Relaxed structures from a DFT study of an adlayer of Cp on Al-terminated Al3Ta(110)

They can include metastable forms and reference structures, such as a clean host or a free molecule. Learned potentials proposed many of the starting structures, and made any amorphous part.

A slab (Al88C5H5Ta24), relaxed in rev-vdW-DF2 with the first 64 atoms held:
122
Lattice="13.8361 0 0 -3.2695 13.4442 0 0 0 27.5" pbc="T T F"
Al 2.39 0.84 6
Al 9.308 0.84 6
Al 0.252 2.521 6
Al 7.17 2.521 6
Al 5.032 4.201 6
Al 11.95 4.201 6
Al 2.893 5.882 6
Al 9.811 5.882 6
Al 0.755 7.562 6
Al 7.673 7.562 6
Al -1.383 9.243 6
Al 5.535 9.243 6
Al 3.397 10.923 6
Al 10.315 10.923 6
Al 1.259 12.604 6
Al 8.177 12.604 6
Al 0 0 7.36
Ta 6.918 0 7.36
Al 4.78 1.681 7.36
Ta 11.698 1.681 7.36
Ta 2.642 3.361 7.36
Al 9.56 3.361 7.36
Al 0.503 5.042 7.36
Ta 7.421 5.042 7.36
Ta -1.635 6.722 7.36
Al 5.283 6.722 7.36
Ta 3.145 8.403 7.36
Al 10.063 8.403 7.36
Al 1.007 10.083 7.36
Ta 7.925 10.083 7.36
Ta -1.131 11.764 7.36
Al 5.787 11.764 7.36
Al 2.39 0.84 8.72
Al 9.308 0.84 8.72
Al 0.252 2.521 8.72
Al 7.17 2.521 8.72
Al 5.032 4.201 8.72
Al 11.95 4.201 8.72
Al 2.893 5.882 8.72
Al 9.811 5.882 8.72
Al 0.755 7.562 8.72
Al 7.673 7.562 8.72
Al -1.383 9.243 8.72
Al 5.535 9.243 8.72
Al 3.397 10.923 8.72
Al 10.315 10.923 8.72
Al 1.259 12.604 8.72
Al 8.177 12.604 8.72
Ta 0 0 10.079
Al 6.918 0 10.079
Ta 4.78 1.681 10.079
Al 11.698 1.681 10.079
Al 2.642 3.361 10.079
Ta 9.56 3.361 10.079
Ta 0.503 5.042 10.079
Al 7.421 5.042 10.079
Al -1.635 6.722 10.079
Ta 5.283 6.722 10.079
Al 3.145 8.403 10.079
Ta 10.063 8.403 10.079
Ta 1.007 10.083 10.079
Al 7.925 10.083 10.079
Al -1.131 11.764 10.079
Ta 5.787 11.764 10.079
Al 2.391 0.839 11.442
Al 9.308 0.838 11.411
Al 0.256 2.52 11.402
Al 7.163 2.515 11.414
Al 5.027 4.193 11.413
Al 11.951 4.201 11.412
Al 2.891 5.881 11.411
Al 9.811 5.881 11.412
Al 0.756 7.566 11.413
Al 7.673 7.562 11.412
Al -1.378 9.248 11.412
Al 5.535 9.244 11.412
Al 3.395 10.927 11.402
Al 10.318 10.929 11.412
Al 1.257 12.605 11.444
Al 8.18 12.606 11.414
Ta 11.697 1.682 12.791
Ta 2.629 3.358 12.784
Ta 7.417 5.036 12.797
Ta -1.636 6.726 12.793
Ta 3.146 8.402 12.791
Ta 7.929 10.083 12.793
Ta -1.119 11.78 12.775
Ta 3.65 13.433 12.782
Al 0.014 0.013 13.008
Al 4.742 1.632 13
Al 9.553 3.355 13.006
Al 0.503 5.053 12.994
Al 5.279 6.715 13.005
Al 10.068 8.409 13.006
Al 1.017 10.104 13.012
Al 5.797 11.766 12.994
Al 9.298 0.835 14.046
Al 0.251 2.544 14.023
Al 7.156 2.503 14.049
Al 5.018 4.186 14.046
Al 11.947 4.207 14.049
Al 2.89 5.871 14.046
Al 9.809 5.881 14.048
Al 7.673 7.56 14.048
Al 5.541 9.241 14.048
Al -1.379 9.266 14.045
Al 3.42 10.927 14.023
Al 10.337 10.932 14.044
Al 0.754 7.569 14.051
Al 8.183 12.605 14.051
Al 2.367 0.819 14.201
Al 1.251 12.585 14.21
H 4.394 1.634 16.247
C 3.825 0.711 16.355
C 2.418 0.608 16.532
C 1.108 12.838 16.459
H 2.165 12.643 16.645
H 1.753 1.455 16.702
C 0.024 11.95 16.783
C -1.154 12.679 16.815
H 0.119 10.875 16.925
H -2.153 12.28 16.984

A slab (Al88C5H5Ta24), relaxed in rev-vdW-DF2 with the first 64 atoms held:
122
Lattice="13.8361 0 0 -3.2695 13.4442 0 0 0 27.5" pbc="T T F"
Al 2.39 0.84 6
Al 9.308 0.84 6
Al 0.252 2.521 6
Al 7.17 2.521 6
Al 5.032 4.201 6
Al 11.95 4.201 6
Al 2.893 5.882 6
Al 9.811 5.882 6
Al 0.755 7.562 6
Al 7.673 7.562 6
Al -1.383 9.243 6
Al 5.535 9.243 6
Al 3.397 10.923 6
Al 10.315 10.923 6
Al 1.259 12.604 6
Al 8.177 12.604 6
Al 0 0 7.36
Ta 6.918 0 7.36
Al 4.78 1.681 7.36
Ta 11.698 1.681 7.36
Ta 2.642 3.361 7.36
Al 9.56 3.361 7.36
Al 0.503 5.042 7.36
Ta 7.421 5.042 7.36
Ta -1.635 6.722 7.36
Al 5.283 6.722 7.36
Ta 3.145 8.403 7.36
Al 10.063 8.403 7.36
Al 1.007 10.083 7.36
Ta 7.925 10.083 7.36
Ta -1.131 11.764 7.36
Al 5.787 11.764 7.36
Al 2.39 0.84 8.72
Al 9.308 0.84 8.72
Al 0.252 2.521 8.72
Al 7.17 2.521 8.72
Al 5.032 4.201 8.72
Al 11.95 4.201 8.72
Al 2.893 5.882 8.72
Al 9.811 5.882 8.72
Al 0.755 7.562 8.72
Al 7.673 7.562 8.72
Al -1.383 9.243 8.72
Al 5.535 9.243 8.72
Al 3.397 10.923 8.72
Al 10.315 10.923 8.72
Al 1.259 12.604 8.72
Al 8.177 12.604 8.72
Ta 0 0 10.079
Al 6.918 0 10.079
Ta 4.78 1.681 10.079
Al 11.698 1.681 10.079
Al 2.642 3.361 10.079
Ta 9.56 3.361 10.079
Ta 0.503 5.042 10.079
Al 7.421 5.042 10.079
Al -1.635 6.722 10.079
Ta 5.283 6.722 10.079
Al 3.145 8.403 10.079
Ta 10.063 8.403 10.079
Ta 1.007 10.083 10.079
Al 7.925 10.083 10.079
Al -1.131 11.764 10.079
Ta 5.787 11.764 10.079
Al 2.389 0.84 11.412
Al 9.309 0.844 11.413
Al 0.251 2.522 11.412
Al 7.175 2.526 11.412
Al 5.035 4.207 11.412
Al 11.948 4.205 11.402
Al 2.897 5.883 11.414
Al 9.81 5.883 11.444
Al 0.755 7.56 11.411
Al 7.674 7.561 11.442
Al -1.39 9.237 11.414
Al 5.539 9.242 11.402
Al 3.398 10.923 11.412
Al 10.311 10.915 11.413
Al 1.259 12.603 11.412
Al 8.174 12.603 11.411
Ta 6.917 0.004 12.793
Ta 11.699 1.68 12.791
Ta 2.646 3.361 12.793
Ta 7.434 5.058 12.775
Ta 12.202 6.71 12.782
Ta 3.144 8.404 12.791
Ta 7.913 10.081 12.783
Ta -1.136 11.758 12.797
Al 4.785 1.687 13.006
Al 9.57 3.381 13.011
Al 0.514 5.044 12.994
Al 5.298 6.735 13.009
Al 10.025 8.354 13
Al 1.001 10.077 13.006
Al 5.787 11.775 12.994
Al 10.562 13.437 13.005
Al 2.39 0.838 14.048
Al 0.258 2.519 14.048
Al 7.173 2.544 14.045
Al 5.053 4.21 14.044
Al 11.973 4.205 14.023
Al 0.745 7.557 14.046
Al -1.396 9.225 14.049
Al 5.534 9.266 14.022
Al 3.394 10.929 14.049
Al 10.301 10.908 14.047
Al 1.257 12.604 14.048
Al 8.174 12.593 14.046
Al 9.307 0.847 14.051
Al 2.9 5.883 14.051
Al 9.803 5.861 14.209
Al 7.651 7.543 14.204
H 9.773 8.303 16.244
C 9.164 7.407 16.355
C 9.654 6.069 16.473
C 7.749 7.368 16.515
H 10.7 5.824 16.659
H 7.127 8.246 16.692
C 8.529 5.23 16.789
C 7.384 6.01 16.807
H 8.575 4.152 16.936
H 6.367 5.657 16.97

A slab (Al88C5H5Ta24), relaxed in rev-vdW-DF2 with the first 64 atoms held:
122
Lattice="13.8361 0 0 -3.2695 13.4442 0 0 0 27.5" pbc="T T F"
Al 2.39 0.84 6
Al 9.308 0.84 6
Al 0.252 2.521 6
Al 7.17 2.521 6
Al 5.032 4.201 6
Al 11.95 4.201 6
Al 2.893 5.882 6
Al 9.811 5.882 6
Al 0.755 7.562 6
Al 7.673 7.562 6
Al -1.383 9.243 6
Al 5.535 9.243 6
Al 3.397 10.923 6
Al 10.315 10.923 6
Al 1.259 12.604 6
Al 8.177 12.604 6
Al 0 0 7.36
Ta 6.918 0 7.36
Al 4.78 1.681 7.36
Ta 11.698 1.681 7.36
Ta 2.642 3.361 7.36
Al 9.56 3.361 7.36
Al 0.503 5.042 7.36
Ta 7.421 5.042 7.36
Ta -1.635 6.722 7.36
Al 5.283 6.722 7.36
Ta 3.145 8.403 7.36
Al 10.063 8.403 7.36
Al 1.007 10.083 7.36
Ta 7.925 10.083 7.36
Ta -1.131 11.764 7.36
Al 5.787 11.764 7.36
Al 2.39 0.84 8.72
Al 9.308 0.84 8.72
Al 0.252 2.521 8.72
Al 7.17 2.521 8.72
Al 5.032 4.201 8.72
Al 11.95 4.201 8.72
Al 2.893 5.882 8.72
Al 9.811 5.882 8.72
Al 0.755 7.562 8.72
Al 7.673 7.562 8.72
Al -1.383 9.243 8.72
Al 5.535 9.243 8.72
Al 3.397 10.923 8.72
Al 10.315 10.923 8.72
Al 1.259 12.604 8.72
Al 8.177 12.604 8.72
Ta 0 0 10.079
Al 6.918 0 10.079
Ta 4.78 1.681 10.079
Al 11.698 1.681 10.079
Al 2.642 3.361 10.079
Ta 9.56 3.361 10.079
Ta 0.503 5.042 10.079
Al 7.421 5.042 10.079
Al -1.635 6.722 10.079
Ta 5.283 6.722 10.079
Al 3.145 8.403 10.079
Ta 10.063 8.403 10.079
Ta 1.007 10.083 10.079
Al 7.925 10.083 10.079
Al -1.131 11.764 10.079
Ta 5.787 11.764 10.079
Al 2.391 0.839 11.441
Al 9.308 0.838 11.411
Al 0.256 2.52 11.403
Al 7.163 2.515 11.414
Al 5.027 4.193 11.413
Al 11.951 4.201 11.412
Al 2.891 5.881 11.411
Al 9.811 5.881 11.412
Al 0.756 7.566 11.413
Al 7.673 7.562 11.412
Al -1.378 9.248 11.412
Al 5.535 9.244 11.412
Al 3.395 10.927 11.402
Al 10.318 10.929 11.412
Al 1.257 12.605 11.445
Al 8.18 12.605 11.414
Ta 11.697 1.682 12.791
Ta 2.629 3.358 12.784
Ta 7.417 5.036 12.797
Ta -1.636 6.726 12.793
Ta 3.146 8.402 12.791
Ta 7.929 10.083 12.793
Ta -1.119 11.78 12.775
Ta 3.65 13.433 12.782
Al 0.014 0.012 13.008
Al 4.742 1.633 12.999
Al 9.553 3.355 13.006
Al 0.503 5.052 12.994
Al 5.279 6.715 13.005
Al 10.068 8.409 13.006
Al 1.017 10.104 13.013
Al 5.797 11.766 12.994
Al 9.298 0.835 14.046
Al 0.252 2.543 14.024
Al 7.156 2.503 14.049
Al 5.018 4.186 14.046
Al 11.947 4.206 14.049
Al 2.89 5.871 14.046
Al 9.809 5.881 14.048
Al 7.673 7.56 14.048
Al 5.541 9.241 14.048
Al -1.379 9.266 14.045
Al 3.42 10.926 14.024
Al 10.337 10.932 14.044
Al 0.755 7.569 14.051
Al 8.183 12.605 14.051
Al 2.367 0.817 14.2
Al 1.252 12.585 14.21
H 4.336 1.663 16.251
C 3.792 0.725 16.355
C 2.39 0.584 16.542
C 1.111 12.866 16.453
H 2.173 12.701 16.637
H 1.7 1.411 16.708
C 0.051 11.949 16.78
C -1.145 12.647 16.82
H 0.176 10.876 16.92
H -2.132 12.221 16.992

A slab (Al88C5H5Ta24), relaxed in rev-vdW-DF2 with the first 64 atoms held:
122
Lattice="13.8361 0 0 -3.2695 13.4442 0 0 0 27.5" pbc="T T F"
Al 2.39 0.84 6
Al 9.308 0.84 6
Al 0.252 2.521 6
Al 7.17 2.521 6
Al 5.032 4.201 6
Al 11.95 4.201 6
Al 2.893 5.882 6
Al 9.811 5.882 6
Al 0.755 7.562 6
Al 7.673 7.562 6
Al -1.383 9.243 6
Al 5.535 9.243 6
Al 3.397 10.923 6
Al 10.315 10.923 6
Al 1.259 12.604 6
Al 8.177 12.604 6
Al 0 0 7.36
Ta 6.918 0 7.36
Al 4.78 1.681 7.36
Ta 11.698 1.681 7.36
Ta 2.642 3.361 7.36
Al 9.56 3.361 7.36
Al 0.503 5.042 7.36
Ta 7.421 5.042 7.36
Ta -1.635 6.722 7.36
Al 5.283 6.722 7.36
Ta 3.145 8.403 7.36
Al 10.063 8.403 7.36
Al 1.007 10.083 7.36
Ta 7.925 10.083 7.36
Ta -1.131 11.764 7.36
Al 5.787 11.764 7.36
Al 2.39 0.84 8.72
Al 9.308 0.84 8.72
Al 0.252 2.521 8.72
Al 7.17 2.521 8.72
Al 5.032 4.201 8.72
Al 11.95 4.201 8.72
Al 2.893 5.882 8.72
Al 9.811 5.882 8.72
Al 0.755 7.562 8.72
Al 7.673 7.562 8.72
Al -1.383 9.243 8.72
Al 5.535 9.243 8.72
Al 3.397 10.923 8.72
Al 10.315 10.923 8.72
Al 1.259 12.604 8.72
Al 8.177 12.604 8.72
Ta 0 0 10.079
Al 6.918 0 10.079
Ta 4.78 1.681 10.079
Al 11.698 1.681 10.079
Al 2.642 3.361 10.079
Ta 9.56 3.361 10.079
Ta 0.503 5.042 10.079
Al 7.421 5.042 10.079
Al -1.635 6.722 10.079
Ta 5.283 6.722 10.079
Al 3.145 8.403 10.079
Ta 10.063 8.403 10.079
Ta 1.007 10.083 10.079
Al 7.925 10.083 10.079
Al -1.131 11.764 10.079
Ta 5.787 11.764 10.079
Al 2.384 0.836 11.412
Al 9.308 0.84 11.411
Al 0.252 2.519 11.413
Al 7.17 2.521 11.412
Al 5.031 4.202 11.412
Al 11.952 4.201 11.412
Al 2.893 5.882 11.411
Al 9.814 5.886 11.411
Al 0.752 7.562 11.408
Al 7.677 7.566 11.411
Al -1.384 9.244 11.436
Al 5.534 9.245 11.413
Al 3.395 10.923 11.413
Al 10.317 10.923 11.434
Al 1.255 12.597 11.412
Al 8.177 12.601 11.408
Ta 6.918 0.002 12.793
Ta 11.698 1.681 12.79
Ta 2.643 3.361 12.793
Ta 7.426 5.047 12.8
Ta -1.624 6.718 12.781
Ta 3.145 8.403 12.79
Ta 7.919 10.093 12.781
Ta -1.136 11.758 12.752
Al 4.776 1.675 13.006
Al 9.564 3.366 13.002
Al 0.505 5.035 12.996
Al 5.287 6.728 13.002
Al 10.099 8.448 13.026
Al 0.985 10.071 13.019
Al 5.78 11.764 12.996
Al 10.56 13.422 13.018
Al 2.387 0.817 14.043
Al 9.305 0.84 14.047
Al 0.255 2.515 14.049
Al 7.171 2.523 14.048
Al 5.034 4.203 14.048
Al 11.953 4.21 14.047
Al 2.894 5.879 14.047
Al 9.823 5.894 14.043
Al 0.753 7.546 14.034
Al 7.682 7.576 14.043
Al 5.542 9.248 14.047
Al 3.39 10.925 14.049
Al 1.236 12.595 14.044
Al 8.163 12.599 14.035
Al -1.375 9.248 14.189
Al 10.319 10.934 14.183
C -1.771 9.736 16.359
C 10.937 10.673 16.364
H -0.733 10.053 16.503
H -2.78 11.754 16.478
C 11.542 8.471 16.743
C 9.792 9.929 16.744
H -1.715 7.552 16.82
H 8.782 10.33 16.826
C 10.156 8.583 16.931
H 9.475 7.765 17.163

A slab (Al88C5H5Ta24), relaxed in rev-vdW-DF2 with the first 64 atoms held:
122
Lattice="13.8361 0 0 -3.2695 13.4442 0 0 0 27.5" pbc="T T F"
Al 2.39 0.84 6
Al 9.308 0.84 6
Al 0.252 2.521 6
Al 7.17 2.521 6
Al 5.032 4.201 6
Al 11.95 4.201 6
Al 2.893 5.882 6
Al 9.811 5.882 6
Al 0.755 7.562 6
Al 7.673 7.562 6
Al -1.383 9.243 6
Al 5.535 9.243 6
Al 3.397 10.923 6
Al 10.315 10.923 6
Al 1.259 12.604 6
Al 8.177 12.604 6
Al 0 0 7.36
Ta 6.918 0 7.36
Al 4.78 1.681 7.36
Ta 11.698 1.681 7.36
Ta 2.642 3.361 7.36
Al 9.56 3.361 7.36
Al 0.503 5.042 7.36
Ta 7.421 5.042 7.36
Ta -1.635 6.722 7.36
Al 5.283 6.722 7.36
Ta 3.145 8.403 7.36
Al 10.063 8.403 7.36
Al 1.007 10.083 7.36
Ta 7.925 10.083 7.36
Ta -1.131 11.764 7.36
Al 5.787 11.764 7.36
Al 2.39 0.84 8.72
Al 9.308 0.84 8.72
Al 0.252 2.521 8.72
Al 7.17 2.521 8.72
Al 5.032 4.201 8.72
Al 11.95 4.201 8.72
Al 2.893 5.882 8.72
Al 9.811 5.882 8.72
Al 0.755 7.562 8.72
Al 7.673 7.562 8.72
Al -1.383 9.243 8.72
Al 5.535 9.243 8.72
Al 3.397 10.923 8.72
Al 10.315 10.923 8.72
Al 1.259 12.604 8.72
Al 8.177 12.604 8.72
Ta 0 0 10.079
Al 6.918 0 10.079
Ta 4.78 1.681 10.079
Al 11.698 1.681 10.079
Al 2.642 3.361 10.079
Ta 9.56 3.361 10.079
Ta 0.503 5.042 10.079
Al 7.421 5.042 10.079
Al -1.635 6.722 10.079
Ta 5.283 6.722 10.079
Al 3.145 8.403 10.079
Ta 10.063 8.403 10.079
Ta 1.007 10.083 10.079
Al 7.925 10.083 10.079
Al -1.131 11.764 10.079
Ta 5.787 11.764 10.079
Al 2.39 0.84 11.412
Al 9.307 0.836 11.413
Al 0.252 2.522 11.412
Al 7.172 2.522 11.411
Al 5.036 4.209 11.413
Al 11.948 4.202 11.412
Al 2.9 5.888 11.414
Al 9.807 5.882 11.402
Al 0.755 7.565 11.411
Al 7.672 7.564 11.442
Al -1.387 9.241 11.414
Al 5.536 9.242 11.444
Al 3.398 10.919 11.402
Al 10.311 10.918 11.412
Al 1.259 12.603 11.412
Al 8.171 12.599 11.412
Ta 6.917 0.001 12.791
Ta 11.699 1.677 12.793
Ta 2.646 3.367 12.797
Ta 7.434 5.045 12.784
Ta -1.634 6.721 12.791
Ta 3.144 8.415 12.782
Ta 7.912 10.067 12.775
Ta -1.136 11.764 12.793
Al 4.784 1.688 13.005
Al 9.56 3.35 12.994
Al 0.51 5.048 13.006
Al 5.321 6.771 13
Al 10.048 8.39 13.008
Al 0.996 10.081 12.994
Al 5.776 11.743 13.012
Al 10.561 13.438 13.006
Al 2.39 0.843 14.048
Al 0.254 2.521 14.048
Al 7.173 2.532 14.046
Al 5.045 4.217 14.047
Al 11.952 4.196 14.049
Al 2.906 5.9 14.049
Al 9.812 5.859 14.023
Al 0.765 7.568 14.046
Al 3.373 10.921 14.023
Al 10.293 10.915 14.044
Al 1.252 12.606 14.048
Al 8.173 12.581 14.045
Al 9.308 0.834 14.051
Al -1.39 9.242 14.051
Al 7.695 7.583 14.203
Al 5.542 9.263 14.209
H 5.611 6.799 16.243
C 6.203 7.707 16.354
C 7.614 7.774 16.524
C 5.685 9.036 16.466
H 8.254 6.909 16.698
H 4.633 9.259 16.65
C 7.951 9.139 16.812
C 6.792 9.896 16.786
H 6.723 10.973 16.932
H 8.96 9.513 16.979

A slab (Al88C10H10Ta24), relaxed in rev-vdW-DF2 with the first 64 atoms held:
132
Lattice="13.8361 0 0 -3.2695 13.4442 0 0 0 27.5" pbc="T T F"
Al 2.39 0.84 6
Al 9.308 0.84 6
Al 0.252 2.521 6
Al 7.17 2.521 6
Al 5.032 4.201 6
Al 11.95 4.201 6
Al 2.893 5.882 6
Al 9.811 5.882 6
Al 0.755 7.562 6
Al 7.673 7.562 6
Al -1.383 9.243 6
Al 5.535 9.243 6
Al 3.397 10.923 6
Al 10.315 10.923 6
Al 1.259 12.604 6
Al 8.177 12.604 6
Al 0 0 7.36
Ta 6.918 0 7.36
Al 4.78 1.681 7.36
Ta 11.698 1.681 7.36
Ta 2.642 3.361 7.36
Al 9.56 3.361 7.36
Al 0.503 5.042 7.36
Ta 7.421 5.042 7.36
Ta -1.635 6.722 7.36
Al 5.283 6.722 7.36
Ta 3.145 8.403 7.36
Al 10.063 8.403 7.36
Al 1.007 10.083 7.36
Ta 7.925 10.083 7.36
Ta -1.131 11.764 7.36
Al 5.787 11.764 7.36
Al 2.39 0.84 8.72
Al 9.308 0.84 8.72
Al 0.252 2.521 8.72
Al 7.17 2.521 8.72
Al 5.032 4.201 8.72
Al 11.95 4.201 8.72
Al 2.893 5.882 8.72
Al 9.811 5.882 8.72
Al 0.755 7.562 8.72
Al 7.673 7.562 8.72
Al -1.383 9.243 8.72
Al 5.535 9.243 8.72
Al 3.397 10.923 8.72
Al 10.315 10.923 8.72
Al 1.259 12.604 8.72
Al 8.177 12.604 8.72
Ta 0 0 10.079
Al 6.918 0 10.079
Ta 4.78 1.681 10.079
Al 11.698 1.681 10.079
Al 2.642 3.361 10.079
Ta 9.56 3.361 10.079
Ta 0.503 5.042 10.079
Al 7.421 5.042 10.079
Al -1.635 6.722 10.079
Ta 5.283 6.722 10.079
Al 3.145 8.403 10.079
Ta 10.063 8.403 10.079
Ta 1.007 10.083 10.079
Al 7.925 10.083 10.079
Al -1.131 11.764 10.079
Ta 5.787 11.764 10.079
Al 2.388 0.84 11.412
Al 9.307 0.836 11.414
Al 0.253 2.526 11.414
Al 7.171 2.521 11.412
Al 5.035 4.211 11.413
Al 11.953 4.206 11.412
Al 2.897 5.891 11.405
Al 9.81 5.888 11.402
Al 0.754 7.565 11.444
Al 7.676 7.564 11.443
Al -1.386 9.241 11.443
Al 5.536 9.24 11.445
Al 3.393 10.914 11.404
Al 10.316 10.918 11.401
Al 1.255 12.595 11.413
Al 8.173 12.599 11.412
Ta 11.698 1.681 12.792
Ta 2.648 3.368 12.794
Ta 7.437 5.045 12.781
Ta -1.622 6.736 12.771
Ta 3.145 8.403 12.768
Ta 7.911 10.069 12.771
Ta -1.147 11.761 12.78
Ta 3.642 13.438 12.794
Al 13.832 0.006 12.998
Al 4.78 1.681 13.009
Al 9.564 3.356 12.998
Al 0.518 5.066 13.014
Al 5.331 6.773 12.994
Al 10.064 8.403 13.016
Al 0.958 10.032 12.994
Al 5.771 11.739 13.014
Al 2.387 0.832 14.044
Al 9.305 0.834 14.049
Al 0.255 2.527 14.049
Al 7.172 2.529 14.044
Al 5.052 4.214 14.046
Al 11.956 4.218 14.042
Al 2.928 5.907 14.022
Al 9.833 5.868 14.016
Al 3.361 10.899 14.021
Al 10.292 10.938 14.016
Al 1.237 12.591 14.047
Al 8.169 12.588 14.042
Al 0.749 7.543 14.201
Al 7.7 7.581 14.203
Al -1.409 9.228 14.204
Al 5.538 9.261 14.203
H 5.505 6.871 16.243
H 0.888 9.855 16.242
C 6.147 7.745 16.358
C 0.198 9.019 16.357
C 0.557 7.648 16.509
C 7.566 7.73 16.503
C -1.221 9.116 16.483
C 5.709 9.097 16.49
H 8.149 6.826 16.682
H 1.573 7.296 16.685
H 4.673 9.386 16.669
H -1.75 10.052 16.665
C -0.644 6.919 16.805
C -1.713 7.801 16.793
C 7.981 9.072 16.802
C 6.865 9.893 16.796
H 11.076 7.543 16.942
H 6.859 10.972 16.947
H -0.7 5.843 16.964
H 9.011 9.39 16.958

A slab (Al88C10H10Ta24), relaxed in rev-vdW-DF2 with the first 64 atoms held:
132
Lattice="13.8361 0 0 -3.2695 13.4442 0 0 0 27.5" pbc="T T F"
Al 2.39 0.84 6
Al 9.308 0.84 6
Al 0.252 2.521 6
Al 7.17 2.521 6
Al 5.032 4.201 6
Al 11.95 4.201 6
Al 2.893 5.882 6
Al 9.811 5.882 6
Al 0.755 7.562 6
Al 7.673 7.562 6
Al -1.383 9.243 6
Al 5.535 9.243 6
Al 3.397 10.923 6
Al 10.315 10.923 6
Al 1.259 12.604 6
Al 8.177 12.604 6
Al 0 0 7.36
Ta 6.918 0 7.36
Al 4.78 1.681 7.36
Ta 11.698 1.681 7.36
Ta 2.642 3.361 7.36
Al 9.56 3.361 7.36
Al 0.503 5.042 7.36
Ta 7.421 5.042 7.36
Ta -1.635 6.722 7.36
Al 5.283 6.722 7.36
Ta 3.145 8.403 7.36
Al 10.063 8.403 7.36
Al 1.007 10.083 7.36
Ta 7.925 10.083 7.36
Ta -1.131 11.764 7.36
Al 5.787 11.764 7.36
Al 2.39 0.84 8.72
Al 9.308 0.84 8.72
Al 0.252 2.521 8.72
Al 7.17 2.521 8.72
Al 5.032 4.201 8.72
Al 11.95 4.201 8.72
Al 2.893 5.882 8.72
Al 9.811 5.882 8.72
Al 0.755 7.562 8.72
Al 7.673 7.562 8.72
Al -1.383 9.243 8.72
Al 5.535 9.243 8.72
Al 3.397 10.923 8.72
Al 10.315 10.923 8.72
Al 1.259 12.604 8.72
Al 8.177 12.604 8.72
Ta 0 0 10.079
Al 6.918 0 10.079
Ta 4.78 1.681 10.079
Al 11.698 1.681 10.079
Al 2.642 3.361 10.079
Ta 9.56 3.361 10.079
Ta 0.503 5.042 10.079
Al 7.421 5.042 10.079
Al -1.635 6.722 10.079
Ta 5.283 6.722 10.079
Al 3.145 8.403 10.079
Ta 10.063 8.403 10.079
Ta 1.007 10.083 10.079
Al 7.925 10.083 10.079
Al -1.131 11.764 10.079
Ta 5.787 11.764 10.079
Al 2.391 0.839 11.444
Al 9.309 0.842 11.413
Al 0.255 2.521 11.402
Al 7.168 2.519 11.415
Al 5.031 4.199 11.414
Al 11.949 4.205 11.402
Al 2.895 5.883 11.413
Al 9.81 5.883 11.446
Al 0.756 7.564 11.413
Al 7.674 7.561 11.444
Al -1.385 9.242 11.415
Al 5.539 9.243 11.402
Al 3.396 10.927 11.402
Al 10.314 10.921 11.414
Al 1.257 12.605 11.446
Al 8.178 12.605 11.413
Ta 11.699 1.681 12.788
Ta 2.633 3.359 12.781
Ta 7.43 5.053 12.777
Ta 12.202 6.714 12.78
Ta 3.146 8.403 12.788
Ta 7.916 10.081 12.781
Ta -1.123 11.775 12.777
Ta 3.649 13.436 12.78
Al 0.011 0.006 13.012
Al 4.746 1.637 13.003
Al 9.563 3.376 13.015
Al 0.514 5.054 12.986
Al 5.294 6.728 13.011
Al 10.03 8.36 13.002
Al 1.01 10.097 13.015
Al 5.797 11.777 12.986
Al 9.297 0.841 14.046
Al 0.258 2.542 14.021
Al 7.16 2.526 14.044
Al 5.04 4.194 14.042
Al 11.97 4.21 14.021
Al 2.896 5.872 14.047
Al 0.744 7.563 14.046
Al -1.393 9.248 14.044
Al 5.541 9.263 14.021
Al 3.417 10.932 14.021
Al 10.323 10.916 14.042
Al 8.18 12.594 14.047
Al 2.369 0.819 14.203
Al 9.801 5.862 14.209
Al 7.652 7.54 14.203
Al 1.248 12.583 14.209
H 4.496 1.578 16.243
H 9.746 8.322 16.243
C 3.883 0.684 16.356
C 9.149 7.417 16.355
C 2.469 0.65 16.518
C 9.658 6.085 16.47
C 7.737 7.359 16.522
C 1.1 12.788 16.473
H 1.849 1.53 16.692
H 10.709 5.855 16.653
H 7.101 8.228 16.695
H 2.146 12.54 16.659
C 8.546 5.232 16.788
C 7.391 5.997 16.811
C -0.028 11.953 16.789
C -1.17 12.737 16.809
H 8.607 4.154 16.933
H 0.014 10.875 16.934
H 6.379 5.629 16.974
H -2.188 12.387 16.97
